Relaxed surfaces of GdSc23Te12Se24 (Pmm2)

Miller indices refer to the conventional cell with roughly a = 11.9 Å, b = 10.7 Å, c = 12.6 Å. A slab's termination, or an adsorbate's site, needn't be the most stable one. Unless it was free, the lattice is the bulk crystal's, which may come from another functional.

A (010) slab (1 Gd, 23 Sc, 24 Se and 12 Te atoms, net moment 7 μB), relaxed in r2SCAN+rVV10 with the first 30 atoms held:
60
Lattice="11.9201 0 0 0 12.5613 0 0 0 23.5064" pbc="T T F"
Te 3.985 6.272 10.318
Te 7.936 6.272 10.318
Se 0 10.167 10.302
Se 0 2.345 10.378
Se 3.974 2.349 10.374
Se 7.946 2.349 10.374
Sc 1.986 4.166 10.372
Sc 5.96 4.16 10.363
Sc 9.934 4.166 10.372
Te 0 6.277 10.368
Sc 2.012 8.372 10.367
Sc 5.96 8.399 10.369
Sc 9.908 8.372 10.367
Se 3.977 10.219 10.373
Se 7.943 10.219 10.373
Te 5.96 0.025 13.059
Te 2.063 0.081 13.059
Te 9.857 0.081 13.059
Sc 0 2.142 13.059
Sc 4 2.179 13.059
Sc 7.92 2.179 13.059
Se 1.985 3.97 13.059
Se 5.96 4.009 13.059
Se 9.935 3.97 13.059
Se 2.101 8.549 13.059
Se 9.82 8.549 13.059
Se 5.96 8.611 13.059
Sc 4.001 10.446 13.059
Sc 7.919 10.446 13.059
Gd 0 10.474 13.059
Te 1.984 12.547 7.193
Te 9.936 12.547 7.193
Te 5.96 12.555 7.192
Se 1.984 3.81 7.678
Se 5.96 3.807 7.67
Se 9.936 3.81 7.678
Se 2.007 8.715 7.661
Se 5.96 8.734 7.676
Se 9.913 8.715 7.661
Sc 0 2.112 7.831
Sc 3.972 2.115 7.827
Sc 7.948 2.115 7.827
Sc 0 10.391 7.763
Sc 3.975 10.429 7.823
Sc 7.945 10.429 7.823
Sc 1.983 4.154 15.61
Sc 5.96 4.172 15.617
Sc 9.938 4.154 15.61
Sc 2.013 8.37 15.621
Sc 5.96 8.402 15.615
Sc 9.907 8.37 15.621
Se 0 2.448 15.743
Se 3.983 2.473 15.752
Se 7.938 2.473 15.752
Se 3.981 10.1 15.755
Se 7.939 10.1 15.755
Se 0 10.008 15.891
Te 0 6.249 16.24
Te 3.979 6.275 16.302
Te 7.941 6.275 16.302

A (010) slab (1 Gd, 23 Sc, 24 Se and 12 Te atoms, net moment 7 μB), relaxed in r2SCAN+rVV10 with the first 30 atoms held:
60
Lattice="11.9201 0 0 0 12.5613 0 0 0 23.4365" pbc="T T F"
Te 5.96 0.001 10.378
Sc 0 2.106 10.378
Sc 3.97 2.109 10.378
Sc 7.95 2.109 10.378
Se 1.982 3.926 10.378
Se 5.96 3.921 10.378
Se 9.938 3.926 10.378
Se 2.01 8.608 10.378
Se 5.96 8.63 10.378
Se 9.91 8.608 10.378
Sc 0 10.414 10.378
Sc 3.976 10.446 10.378
Sc 7.944 10.446 10.378
Te 1.983 12.553 10.378
Te 9.937 12.553 10.378
Te 3.985 6.272 13.005
Te 7.936 6.272 13.005
Se 0 10.167 12.989
Se 0 2.345 13.065
Se 3.974 2.349 13.062
Se 7.946 2.349 13.062
Sc 1.986 4.166 13.059
Sc 5.96 4.16 13.051
Sc 9.934 4.166 13.059
Te 0 6.277 13.055
Sc 2.012 8.372 13.054
Sc 5.96 8.399 13.057
Sc 9.908 8.372 13.054
Se 3.977 10.219 13.061
Se 7.943 10.219 13.061
Te 0 6.27 7.205
Te 3.976 6.272 7.204
Te 7.945 6.272 7.204
Se 0 2.446 7.685
Se 3.972 2.448 7.685
Se 7.948 2.448 7.685
Se 0 10.086 7.682
Se 3.974 10.101 7.683
Se 7.946 10.101 7.683
Sc 1.985 4.145 7.831
Sc 5.96 4.144 7.832
Sc 9.935 4.145 7.831
Sc 1.992 8.398 7.832
Sc 5.96 8.405 7.831
Sc 9.928 8.398 7.832
Sc 0 2.156 15.618
Sc 3.987 2.184 15.613
Sc 7.933 2.184 15.613
Sc 4.002 10.443 15.603
Sc 7.918 10.443 15.603
Se 1.979 3.861 15.747
Se 9.942 3.861 15.747
Gd 0 10.441 15.72
Se 5.96 3.886 15.756
Se 2.117 8.652 15.75
Se 5.96 8.733 15.752
Se 9.803 8.652 15.75
Te 5.96 0.03 16.19
Te 2.064 0.086 16.332
Te 9.856 0.086 16.332

A (101) slab (2 Gd, 46 Sc, 48 Se and 24 Te atoms, net moment 14 μB), relaxed in r2SCAN+rVV10 with the first 40 atoms held:
120
Lattice="10.738 0 0 0 17.3169 0 0 0 30.1749" pbc="T T F"
Se 2.686 7.167 13.488
Se 8.052 7.167 13.488
Se 0 15.803 13.511
Se 5.369 15.833 13.479
Sc 0 6.985 13.627
Sc 5.369 7.003 13.645
Sc 2.692 9.859 13.641
Sc 8.046 9.859 13.641
Sc 2.687 15.662 13.646
Sc 8.051 15.662 13.646
Sc 0 1.173 13.74
Sc 5.369 1.203 13.67
Te 0 4.084 13.679
Te 5.369 4.102 13.663
Se 0 9.67 13.699
Te 2.691 12.763 13.659
Te 8.047 12.763 13.659
Se 2.685 1.031 13.838
Se 8.053 1.031 13.838
Se 5.369 9.69 13.806
Se 2.757 9.942 16.337
Se 7.981 9.942 16.337
Se 0 1.195 16.421
Se 5.369 1.258 16.361
Sc 2.696 1.085 16.525
Sc 8.042 1.085 16.525
Te 0 6.726 16.544
Te 5.369 6.846 16.54
Gd 0 9.719 16.548
Sc 5.369 9.762 16.507
Te 2.741 15.51 16.546
Te 7.997 15.51 16.546
Sc 0 3.871 16.583
Sc 5.369 3.943 16.557
Sc 2.692 12.629 16.561
Sc 8.046 12.629 16.561
Se 2.685 3.765 16.719
Se 8.053 3.765 16.719
Se 5.369 12.456 16.721
Se 0 12.561 16.747
Se 2.786 1.945 7.256
Se 7.952 1.945 7.256
Se 0 10.443 7.435
Se 5.369 10.539 7.386
Te 2.721 7.283 7.848
Te 8.017 7.283 7.848
Te 0 15.772 7.846
Te 5.369 15.946 7.845
Gd 0 1.446 7.863
Sc 5.369 1.529 7.972
Sc 2.701 10.141 7.993
Sc 8.037 10.141 7.993
Se 0 4.316 8.102
Se 5.369 4.26 8.12
Sc 2.697 4.424 8.099
Sc 8.041 4.424 8.099
Sc 0 12.937 8.148
Se 2.683 12.853 8.095
Se 8.055 12.853 8.095
Sc 5.369 13.053 8.098
Se 2.683 4.408 10.703
Se 8.055 4.408 10.703
Sc 2.687 7.129 10.739
Sc 8.051 7.129 10.739
Se 5.369 13.081 10.699
Sc 0 15.759 10.747
Sc 5.369 15.8 10.723
Te 0 1.351 10.828
Te 5.369 1.378 10.774
Sc 0 4.278 10.801
Sc 5.369 4.295 10.8
Te 2.769 10.026 10.773
Te 7.969 10.026 10.773
Sc 2.688 12.947 10.797
Sc 8.05 12.947 10.797
Se 0 13.027 10.75
Se 0 6.949 10.954
Se 5.369 6.954 10.97
Se 2.681 15.61 10.965
Se 8.057 15.61 10.965
Se 5.369 3.994 19.237
Se 2.685 12.65 19.245
Se 8.053 12.65 19.245
Se 0 3.967 19.267
Te 2.727 0.91 19.415
Te 8.011 0.91 19.415
Sc 0 6.635 19.433
Sc 5.369 6.655 19.409
Te 5.369 9.572 19.412
Sc 2.687 15.311 19.42
Sc 8.051 15.311 19.42
Sc 2.687 3.808 19.477
Sc 8.051 3.808 19.477
Se 2.681 6.53 19.508
Se 8.057 6.53 19.508
Te 0 9.572 19.541
Sc 0 12.493 19.497
Sc 5.369 12.47 19.478
Se 0 15.212 19.507
Se 5.369 15.188 19.513
Sc 2.686 6.559 22.111
Sc 8.052 6.559 22.111
Se 0 6.725 22.143
Se 5.369 6.733 22.111
Sc 0 15.231 22.109
Sc 5.369 15.217 22.112
Se 2.685 15.395 22.123
Se 8.053 15.395 22.123
Sc 2.689 0.803 22.2
Sc 8.049 0.803 22.2
Sc 5.369 9.458 22.205
Sc 0 9.455 22.301
Te 2.698 3.669 22.36
Te 8.04 3.669 22.36
Te 0 12.342 22.383
Te 5.369 12.324 22.362
Se 0 0.436 22.771
Se 5.369 0.42 22.789
Se 2.693 9.069 22.824
Se 8.045 9.069 22.824

A (011) slab (2 Gd, 46 Sc, 48 Se and 24 Te atoms, net moment 14 μB), relaxed in r2SCAN+rVV10 with the first 63 atoms held:
120
Lattice="11.9201 0 0 0 16.5254 0 0 0 32.797" pbc="T T F"
Te 0 10 12.302
Te 3.985 9.963 12.337
Te 7.936 9.963 12.337
Se 1.982 6.473 12.81
Se 5.96 6.469 12.807
Se 9.938 6.473 12.81
Gd 0 14.939 12.984
Sc 4.001 14.918 12.966
Sc 7.919 14.918 12.966
Sc 2.012 11.592 13.664
Sc 5.96 11.614 13.68
Sc 9.908 11.592 13.664
Se 0 3.525 13.826
Se 3.974 3.53 13.826
Se 7.946 3.53 13.826
Te 5.96 0.019 14.356
Te 2.063 0.062 14.393
Te 9.857 0.062 14.393
Se 0 12.913 14.88
Se 3.977 13 14.859
Se 7.943 13 14.859
Sc 1.986 4.913 15.004
Sc 5.96 4.914 14.994
Sc 9.934 4.913 15.004
Sc 0 1.628 15.732
Sc 4 1.656 15.756
Sc 7.92 1.656 15.756
Se 2.01 10.032 15.852
Se 5.96 10.049 15.867
Se 9.91 10.032 15.852
Te 3.985 6.549 16.332
Te 7.936 6.549 16.332
Te 0 6.52 16.373
Se 1.985 3.018 16.92
Se 5.96 3.047 16.945
Se 9.935 3.018 16.92
Sc 0 11.405 17.026
Sc 3.976 11.429 17.046
Sc 7.944 11.429 17.046
Sc 2.012 8.113 17.733
Sc 9.908 8.113 17.733
Sc 5.96 8.132 17.753
Se 0 0.04 17.902
Se 3.974 0.041 17.907
Se 7.946 0.041 17.907
Te 1.983 13.03 18.415
Te 5.96 13.038 18.422
Te 9.937 13.03 18.415
Se 0 9.52 18.85
Se 3.977 9.513 18.938
Se 7.943 9.513 18.938
Sc 1.986 1.42 19.09
Sc 5.96 1.41 19.092
Sc 9.934 1.42 19.09
Sc 0 14.637 19.789
Sc 3.97 14.64 19.791
Sc 7.95 14.64 19.791
Se 2.101 6.498 19.895
Se 5.96 6.545 19.935
Se 9.82 6.498 19.895
Te 0 3.023 20.464
Te 3.985 2.986 20.499
Te 7.936 2.986 20.499
Se 2.049 0.634 7.722
Se 9.872 0.634 7.722
Se 5.96 0.656 7.697
Te 3.887 13.488 8.262
Te 8.033 13.488 8.262
Sc 0 1.699 8.934
Sc 4.023 1.76 8.999
Sc 7.897 1.76 8.999
Sc 5.96 15.006 9.384
Sc 2.29 15.22 9.577
Sc 9.63 15.22 9.577
Se 0 7.18 9.743
Se 3.966 7.179 9.74
Se 7.954 7.179 9.74
Te 5.96 3.698 10.016
Te 1.977 3.588 10.103
Te 9.943 3.588 10.103
Se 0 16.308 10.591
Se 4.087 0.046 10.907
Se 7.833 0.046 10.907
Sc 1.987 8.294 11.029
Sc 5.96 8.291 11.02
Sc 9.933 8.294 11.029
Sc 0 5.151 11.489
Sc 3.962 5.158 11.495
Sc 7.958 5.158 11.495
Se 2.107 13.482 11.755
Se 5.96 13.524 11.823
Se 9.813 13.482 11.755
Se 2.003 15.969 21.03
Se 9.917 15.969 21.03
Se 5.96 15.995 21.136
Gd 0 7.922 21.219
Sc 4.001 7.868 21.205
Sc 7.919 7.868 21.205
Sc 2.002 4.712 21.72
Sc 5.96 4.737 21.724
Sc 9.918 4.712 21.72
Se 0 12.803 21.806
Se 3.839 12.909 21.839
Se 8.081 12.909 21.839
Te 5.96 9.394 22.815
Sc 5.96 13.993 22.763
Se 3.984 5.861 23.006
Se 7.936 5.861 23.006
Te 2.067 9.309 22.964
Te 9.853 9.309 22.964
Se 0 5.727 23.052
Sc 1.746 14.267 23.118
Sc 10.174 14.267 23.118
Sc 0 11.18 23.837
Sc 3.959 11.272 23.815
Sc 7.962 11.272 23.815
Te 0 15.901 24.438
Se 1.978 12.431 25.045
Se 9.942 12.431 25.045
Se 5.96 12.655 24.95
